Relaxed structures from a DFT study of interstitial B at the perfect 60° dislocation in Si (Fd-3m)

They can include metastable forms and reference structures, such as a clean host or a free molecule. Learned potentials proposed many of the starting structures, and made any amorphous part.

The defect in the dipole's cell (BSi576, charge +1, net moment 0.8 μB), relaxed in r2SCAN:
577
Lattice="18.2425 -18.9558 -1.0481 21.6862 18.9558 0.6063 0 0 15.3992" pbc="T T T"
Si 23.889 -0.408 -0.194
Si 26.047 0.443 -0.196
Si 17.626 -2.755 -0.064
Si 19.833 -16.199 0.026
Si 22.115 -15.402 0.033
Si 15.474 -3.588 0.006
Si 22.096 -3.562 -0.034
Si 24.306 -2.754 -0.015
Si 15.495 -15.418 0.089
Si 22.277 -13.034 0.079
Si 24.55 -12.274 0.116
Si 17.85 -12.244 0.101
Si 17.892 -9.884 0.115
Si 24.591 -9.88 0.111
Si 20.102 -9.084 0.087
Si 20.044 -6.72 0.053
Si 26.833 -6.658 0.12
Si 15.642 -5.939 0.089
Si 22.255 -5.929 0.05
Si 29.073 -3.314 0.136
Si 11.293 -3.171 0.146
Si 15.645 -13.066 0.153
Si 13.544 -9.131 0.186
Si 26.847 -9.083 0.167
Si 13.498 -6.816 0.152
Si 29.086 -5.767 0.183
Si 10.89 -0.923 0.333
Si 11.343 -9.855 0.36
Si 31.499 -2.59 0.357
Si 9.124 -6.139 0.485
Si 38.817 -0.422 0.545
Si 6.909 -6.785 0.607
Si 9.139 -3.854 0.594
Si 32.214 -0.281 0.608
Si 34.505 0.43 0.58
Si 4.986 -2.745 0.763
Si 34.96 2.763 0.761
Si 33.034 6.8 0.911
Si 5.432 -0.41 0.976
Si 7.706 0.313 1.043
Si 1.159 0.413 0.992
Si 30.804 3.931 1.005
Si 8.402 2.619 1.138
Si 30.807 6.201 1.054
Si 28.599 9.865 1.14
Si 28.709 3.046 1.245
Si 10.845 3.289 1.342
Si 10.843 5.74 1.296
Si 26.477 6.75 1.263
Si 13.085 9.056 1.312
Si 26.415 9.085 1.271
Si 24.299 13.065 1.345
Si 17.68 5.915 1.424
Si 24.313 5.922 1.376
Si 13.096 6.632 1.357
Si 19.892 6.71 1.42
Si 19.835 9.076 1.394
Si 15.335 9.876 1.363
Si 22.048 9.875 1.369
Si 22.091 12.237 1.395
Si 15.371 12.279 1.356
Si 17.648 13.037 1.408
Si 24.453 15.418 1.424
Si 15.627 2.728 1.49
Si 22.325 2.741 1.52
Si 17.837 3.548 1.505
Si 24.481 3.57 1.45
Si 17.801 15.411 1.454
Si 20.101 16.195 1.479
Si 29.154 0.827 1.591
Si 13.976 -0.45 1.673
Si 20.547 -0.413 1.709
Si 16.117 0.392 1.657
Si 22.731 0.397 1.705
Si 27.206 -0.338 1.782
Si 18.75 -3.564 1.878
Si 25.53 -3.517 1.943
Si 14.373 -2.798 1.924
Si 20.935 -2.761 1.866
Si 16.532 -16.23 1.992
Si 18.767 -15.397 1.961
Si 18.936 -13.036 2.015
Si 21.172 -12.239 2.005
Si 21.219 -9.871 2.012
Si 16.8 -9.088 2.044
Si 23.456 -9.086 2.025
Si 16.736 -6.736 2.016
Si 23.413 -6.708 1.986
Si 18.921 -5.924 1.969
Si 25.647 -5.898 2.023
Si 27.774 -2.648 2.006
Si 14.591 -12.244 2.085
Si 14.617 -9.909 2.107
Si 27.974 -9.925 2.111
Si 30.225 -6.622 2.132
Si 12.433 -6.176 2.129
Si 12.359 -3.896 2.053
Si 32.511 -5.869 2.238
Si 10.234 -9.144 2.32
Si 32.632 -3.478 2.272
Si 10.226 -6.847 2.376
Si 34.982 -2.747 2.356
Si 35.522 -0.419 2.479
Si 37.787 0.388 2.481
Si 31.275 0.725 2.493
Si 5.861 -5.965 2.555
Si 8.12 -2.947 2.553
Si 5.934 -3.638 2.658
Si 33.991 3.645 2.708
Si 10.843 -0.887 2.778
Si 31.791 2.982 2.836
Si 34.073 5.971 2.802
Si 2.197 -0.4 2.916
Si 4.481 0.406 2.947
Si 8.564 -0.665 2.964
Si 4.96 2.743 3.005
Si 29.706 6.871 3.011
Si 7.304 3.465 3.066
Si 7.423 5.855 3.097
Si 29.69 9.165 3.057
Si 27.556 6.027 3.201
Si 9.711 6.596 3.198
Si 11.962 9.899 3.218
Si 25.319 9.91 3.192
Si 25.345 12.244 3.247
Si 12.153 2.627 3.321
Si 27.665 3.695 3.253
Si 14.289 5.877 3.301
Si 21.015 5.916 3.348
Si 16.522 6.697 3.334
Si 23.203 6.722 3.3
Si 16.478 9.079 3.297
Si 23.14 9.078 3.285
Si 18.717 9.866 3.318
Si 18.762 12.238 3.331
Si 21.006 13.03 3.33
Si 19 2.75 3.449
Si 25.572 2.779 3.393
Si 14.401 3.495 3.379
Si 21.187 3.556 3.426
Si 21.178 15.392 3.394
Si 23.425 16.22 3.375
Si 12.692 0.311 3.502
Si 17.225 -0.418 3.622
Si 19.392 0.402 3.608
Si 23.894 -0.403 3.67
Si 26.057 0.46 3.669
Si 22.098 -3.56 3.812
Si 17.631 -2.761 3.792
Si 24.312 -2.749 3.833
Si 19.829 -16.199 3.875
Si 15.484 -15.424 3.927
Si 22.109 -15.396 3.881
Si 22.276 -13.03 3.928
Si 17.848 -12.248 3.948
Si 20.102 -9.085 3.934
Si 20.045 -6.72 3.898
Si 15.639 -5.948 3.944
Si 22.258 -5.927 3.896
Si 15.482 -3.594 3.851
Si 11.216 -2.986 3.86
Si 15.64 -13.07 3.99
Si 24.548 -12.269 3.963
Si 17.89 -9.887 3.963
Si 24.593 -9.877 3.959
Si 26.849 -9.081 4.016
Si 26.836 -6.657 3.969
Si 29.09 -5.772 4.031
Si 29.081 -3.323 3.984
Si 13.546 -9.169 4.063
Si 13.51 -6.86 4.056
Si 11.34 -9.887 4.21
Si 31.517 -2.649 4.198
Si 9.132 -6.084 4.327
Si 32.172 -0.339 4.325
Si 9.132 -3.788 4.421
Si 38.812 -0.43 4.394
Si 34.472 0.409 4.393
Si 6.917 -6.743 4.459
Si 5.006 -2.747 4.628
Si 34.947 2.744 4.595
Si 1.138 0.415 4.835
Si 30.815 3.817 4.816
Si 33.023 6.764 4.756
Si 5.532 -0.423 4.87
Si 30.808 6.11 4.883
Si 7.876 0.292 4.982
Si 8.436 2.626 4.998
Si 28.595 9.908 5.002
Si 26.427 6.857 5.087
Si 26.393 9.167 5.107
Si 28.712 2.994 5.226
Si 10.861 3.297 5.201
Si 10.85 5.746 5.15
Si 24.301 5.938 5.225
Si 13.101 6.634 5.207
Si 13.089 9.058 5.161
Si 19.834 9.079 5.246
Si 15.344 9.86 5.218
Si 22.049 9.877 5.219
Si 22.09 12.24 5.249
Si 15.388 12.252 5.216
Si 24.304 13.055 5.2
Si 15.617 2.727 5.336
Si 24.461 3.582 5.306
Si 17.677 5.913 5.274
Si 19.891 6.71 5.271
Si 17.66 13.019 5.265
Si 17.828 15.386 5.322
Si 24.464 15.413 5.286
Si 20.112 16.186 5.334
Si 22.308 2.752 5.366
Si 17.833 3.544 5.354
Si 13.845 -0.496 5.495
Si 16.014 0.38 5.492
Si 22.701 0.407 5.539
Si 20.539 -0.413 5.55
Si 27.218 -0.341 5.641
Si 18.752 -3.57 5.73
Si 20.934 -2.761 5.713
Si 16.521 -16.231 5.836
Si 18.76 -15.403 5.81
Si 23.409 -6.711 5.835
Si 18.926 -5.928 5.818
Si 12.286 -3.728 5.814
Si 25.527 -3.518 5.79
Si 14.375 -2.804 5.762
Si 27.774 -2.652 5.848
Si 18.931 -13.041 5.865
Si 14.598 -12.269 5.936
Si 21.169 -12.243 5.856
Si 21.216 -9.874 5.861
Si 16.801 -9.092 5.894
Si 23.454 -9.09 5.875
Si 16.742 -6.737 5.865
Si 12.384 -6.052 5.943
Si 25.643 -5.9 5.872
Si 14.629 -9.942 5.965
Si 27.973 -9.924 5.96
Si 30.225 -6.627 5.982
Si 32.515 -5.891 6.087
Si 32.64 -3.508 6.121
Si 10.24 -9.132 6.155
Si 10.218 -6.831 6.213
Si 34.981 -2.76 6.204
Si 31.369 0.661 6.241
Si 35.497 -0.427 6.311
Si 37.771 0.384 6.324
Si 29.071 0.893 6.271
Si 5.874 -5.947 6.415
Si 8.181 -2.942 6.428
Si 5.976 -3.62 6.523
Si 34.002 3.633 6.553
Si 34.077 5.959 6.647
Si 31.816 2.941 6.675
Si 2.161 -0.399 6.752
Si 4.432 0.415 6.76
Si 4.954 2.745 6.847
Si 29.714 6.852 6.833
Si 8.768 -0.72 6.922
Si 7.301 3.477 6.905
Si 7.42 5.863 6.942
Si 29.703 9.154 6.89
Si 27.566 3.914 7.026
Si 27.499 6.191 7.017
Si 9.71 6.6 7.046
Si 23.14 9.083 7.139
Si 11.962 9.896 7.068
Si 25.322 9.914 7.068
Si 25.356 12.25 7.111
Si 12.157 2.595 7.18
Si 25.568 2.787 7.233
Si 14.399 3.484 7.233
Si 14.288 5.868 7.153
Si 21.015 5.918 7.203
Si 16.522 6.688 7.189
Si 23.203 6.728 7.157
Si 16.48 9.069 7.154
Si 18.716 9.863 7.175
Si 18.759 12.235 7.196
Si 21.001 13.029 7.187
Si 23.409 16.217 7.225
Si 18.999 2.751 7.301
Si 21.186 3.557 7.283
Si 21.166 15.391 7.257
Si 17.216 -0.415 7.442
Si 12.756 0.283 7.425
Si 19.391 0.402 7.447
Si 23.811 -0.406 7.5
Si 25.952 0.43 7.48
Si 17.623 -2.757 7.635
Si 19.826 -16.203 7.727
Si 22.11 -15.406 7.732
Si 20.042 -6.724 7.749
Si 22.252 -5.93 7.745
Si 15.472 -3.591 7.706
Si 22.092 -3.564 7.658
Si 24.298 -2.745 7.673
Si 15.488 -15.429 7.782
Si 15.64 -13.077 7.847
Si 22.275 -13.037 7.778
Si 24.548 -12.276 7.814
Si 17.845 -12.249 7.798
Si 17.889 -9.889 7.812
Si 24.59 -9.883 7.809
Si 20.099 -9.087 7.784
Si 13.497 -6.823 7.849
Si 26.832 -6.661 7.817
Si 15.64 -5.943 7.788
Si 29.077 -3.323 7.827
Si 11.294 -3.168 7.846
Si 13.542 -9.14 7.881
Si 26.846 -9.086 7.865
Si 29.084 -5.775 7.879
Si 31.516 -2.661 8.025
Si 10.892 -0.92 8.033
Si 11.343 -9.868 8.051
Si 32.233 -0.37 8.11
Si 9.124 -6.131 8.186
Si 6.909 -6.774 8.309
Si 9.14 -3.848 8.295
Si 38.779 -0.418 8.264
Si 34.493 0.399 8.253
Si 34.957 2.734 8.439
Si 4.984 -2.743 8.466
Si 30.823 3.833 8.647
Si 33.034 6.784 8.592
Si 5.432 -0.41 8.679
Si 7.706 0.312 8.744
Si 1.136 0.409 8.7
Si 28.966 0.969 8.67
Si 30.826 6.125 8.717
Si 8.402 2.618 8.837
Si 28.595 9.878 8.843
Si 28.629 3.214 8.924
Si 10.845 3.287 9.041
Si 10.843 5.737 8.994
Si 26.435 6.833 8.996
Si 13.086 9.048 9.01
Si 26.394 9.146 8.989
Si 17.68 5.916 9.128
Si 24.3 5.932 9.081
Si 13.097 6.626 9.055
Si 19.893 6.71 9.125
Si 19.835 9.076 9.1
Si 15.341 9.856 9.073
Si 22.048 9.876 9.074
Si 15.379 12.249 9.076
Si 22.09 12.237 9.1
Si 17.649 13.031 9.127
Si 24.299 13.059 9.053
Si 24.453 15.413 9.13
Si 15.628 2.728 9.191
Si 22.313 2.748 9.223
Si 17.838 3.549 9.208
Si 24.468 3.577 9.156
Si 17.797 15.406 9.2
Si 20.094 16.194 9.198
Si 13.977 -0.45 9.375
Si 20.533 -0.412 9.416
Si 27.188 -0.298 9.424
Si 16.118 0.392 9.362
Si 22.709 0.404 9.416
Si 18.75 -3.566 9.577
Si 25.52 -3.509 9.626
Si 14.375 -2.799 9.625
Si 20.935 -2.761 9.563
Si 16.516 -16.23 9.694
Si 18.755 -15.401 9.659
Si 18.93 -13.038 9.712
Si 21.168 -12.242 9.702
Si 21.216 -9.873 9.709
Si 16.795 -9.095 9.742
Si 23.452 -9.09 9.722
Si 16.734 -6.741 9.714
Si 23.407 -6.709 9.68
Si 18.919 -5.927 9.667
Si 25.638 -5.9 9.715
Si 27.757 -2.633 9.679
Si 14.576 -12.262 9.778
Si 14.61 -9.923 9.803
Si 27.966 -9.938 9.808
Si 30.206 -6.648 9.83
Si 12.435 -6.178 9.826
Si 12.36 -3.897 9.751
Si 31.021 0.698 9.758
Si 32.494 -5.887 9.943
Si 10.24 -9.148 10.011
Si 32.578 -3.499 9.98
Si 10.229 -6.85 10.072
Si 34.928 -2.729 10.085
Si 35.41 -0.385 10.231
Si 37.716 0.391 10.198
Si 5.861 -5.962 10.258
Si 8.122 -2.946 10.254
Si 5.936 -3.636 10.359
Si 33.964 3.594 10.383
Si 10.845 -0.889 10.478
Si 31.773 2.847 10.512
Si 34.056 5.934 10.483
Si 2.189 -0.401 10.617
Si 4.476 0.404 10.648
Si 8.567 -0.665 10.664
Si 4.955 2.74 10.704
Si 29.727 6.847 10.675
Si 29.701 9.146 10.739
Si 7.301 3.46 10.764
Si 7.419 5.849 10.796
Si 27.645 3.768 10.939
Si 27.552 6.08 10.896
Si 9.708 6.587 10.895
Si 11.956 9.883 10.913
Si 25.316 9.918 10.926
Si 12.152 2.626 11.021
Si 14.289 5.876 11.003
Si 16.522 6.694 11.042
Si 23.201 6.722 11.01
Si 16.479 9.075 11.01
Si 23.139 9.078 10.992
Si 18.717 9.863 11.025
Si 18.763 12.234 11.044
Si 25.345 12.249 10.965
Si 21.006 13.029 11.037
Si 25.578 2.789 11.093
Si 14.401 3.494 11.08
Si 21.187 3.555 11.135
Si 21.014 5.915 11.056
Si 21.179 15.391 11.104
Si 23.426 16.217 11.081
Si 12.692 0.31 11.203
Si 19.001 2.749 11.154
Si 17.228 -0.418 11.329
Si 19.396 0.402 11.321
Si 23.921 -0.392 11.357
Si 26.091 0.469 11.36
Si 22.103 -3.555 11.508
Si 17.634 -2.762 11.492
Si 24.317 -2.743 11.528
Si 19.82 -16.2 11.573
Si 15.514 -15.373 11.632
Si 22.1 -15.402 11.579
Si 22.265 -13.04 11.627
Si 17.86 -12.229 11.646
Si 20.107 -9.078 11.633
Si 20.049 -6.714 11.597
Si 15.641 -5.948 11.643
Si 22.261 -5.922 11.594
Si 15.485 -3.595 11.551
Si 11.217 -2.989 11.559
Si 15.654 -13.033 11.692
Si 24.535 -12.287 11.661
Si 17.897 -9.873 11.661
Si 24.571 -9.903 11.657
Si 26.82 -9.124 11.713
Si 26.782 -6.723 11.664
Si 29.01 -5.876 11.725
Si 28.933 -3.485 11.665
Si 30.938 -0.489 11.7
Si 13.549 -9.171 11.76
Si 13.512 -6.862 11.753
Si 31.247 -2.799 11.825
Si 11.344 -9.893 11.902
Si 9.134 -6.09 12.024
Si 9.133 -3.793 12.12
Si 38.79 -0.424 12.09
Si 6.921 -6.755 12.152
Si 34.429 0.568 12.175
Si 5.011 -2.746 12.329
Si 34.986 2.847 12.315
Si 33.033 6.756 12.443
Si 1.123 0.417 12.53
Si 30.85 3.807 12.48
Si 5.535 -0.422 12.568
B 32.513 0.346 12.578
Si 30.821 6.099 12.556
Si 7.878 0.291 12.681
Si 8.435 2.625 12.698
Si 28.785 2.881 12.749
Si 28.603 9.892 12.689
Si 10.848 5.745 12.85
Si 26.455 6.821 12.826
Si 26.407 9.14 12.83
Si 10.86 3.297 12.9
Si 24.312 5.933 12.929
Si 13.099 6.633 12.908
Si 13.085 9.056 12.863
Si 19.835 9.073 12.95
Si 15.336 9.869 12.925
Si 22.049 9.874 12.924
Si 15.374 12.267 12.926
Si 24.305 13.058 12.911
Si 15.615 2.726 13.038
Si 24.47 3.577 13.009
Si 17.676 5.91 12.979
Si 19.891 6.706 12.976
Si 22.093 12.237 12.951
Si 17.649 13.029 12.968
Si 17.808 15.399 13.025
Si 24.469 15.415 12.99
Si 20.099 16.191 13.034
Si 29.362 0.623 13.12
Si 22.318 2.747 13.071
Si 17.832 3.541 13.058
Si 13.844 -0.499 13.196
Si 16.012 0.378 13.194
Si 22.743 0.405 13.247
Si 20.57 -0.41 13.256
Si 27.27 -0.342 13.35
Si 18.76 -3.564 13.431
Si 20.945 -2.759 13.414
Si 16.524 -16.221 13.54
Si 18.762 -15.399 13.512
Si 23.402 -6.716 13.537
Si 18.933 -5.921 13.519
Si 12.285 -3.733 13.514
Si 25.51 -3.532 13.495
Si 14.374 -2.806 13.462
Si 18.93 -13.037 13.565
Si 14.615 -12.239 13.643
Si 21.168 -12.243 13.556
Si 21.213 -9.875 13.562
Si 16.811 -9.078 13.595
Si 23.449 -9.095 13.575
Si 16.749 -6.726 13.566
Si 12.383 -6.058 13.642
Si 25.633 -5.914 13.572
Si 27.745 -2.677 13.557
Si 14.639 -9.919 13.668
Si 27.968 -9.928 13.66
Si 30.208 -6.629 13.68
Si 32.487 -5.827 13.776
Si 32.56 -3.408 13.789
Si 10.239 -9.147 13.851
Si 10.217 -6.843 13.911
Si 34.947 -2.708 13.881
Si 35.496 -0.38 14.027
Si 37.776 0.394 14.031
Si 5.879 -5.956 14.111
Si 8.183 -2.945 14.127
Si 5.98 -3.627 14.221
Si 31.469 0.899 14.179
Si 34.028 3.7 14.28
Si 2.166 -0.394 14.439
Si 34.093 6.011 14.36
Si 4.435 0.416 14.454
Si 4.953 2.746 14.544
Si 31.814 3.15 14.461
Si 29.728 6.833 14.517
Si 8.767 -0.722 14.621
Si 7.3 3.477 14.605
Si 7.418 5.861 14.642
Si 29.699 9.137 14.58
Si 27.677 3.688 14.682
Si 27.566 6.016 14.7
Si 9.708 6.598 14.747
Si 23.146 9.078 14.839
Si 11.958 9.896 14.769
Si 25.332 9.901 14.775
Si 25.362 12.241 14.815
Si 12.154 2.595 14.88
Si 25.588 2.771 14.93
Si 14.396 3.485 14.933
Si 14.285 5.869 14.854
Si 21.021 5.913 14.903
Si 16.518 6.69 14.889
Si 23.209 6.722 14.857
Si 16.476 9.072 14.854
Si 18.714 9.863 14.871
Si 18.759 12.233 14.887
Si 21.001 13.028 14.882
Si 21.171 15.39 14.945
Si 23.411 16.223 14.92
Si 19.003 2.748 15.001
Si 21.191 3.551 14.983
Si 17.222 -0.414 15.14
Si 12.753 0.282 15.124
Si 19.401 0.4 15.143
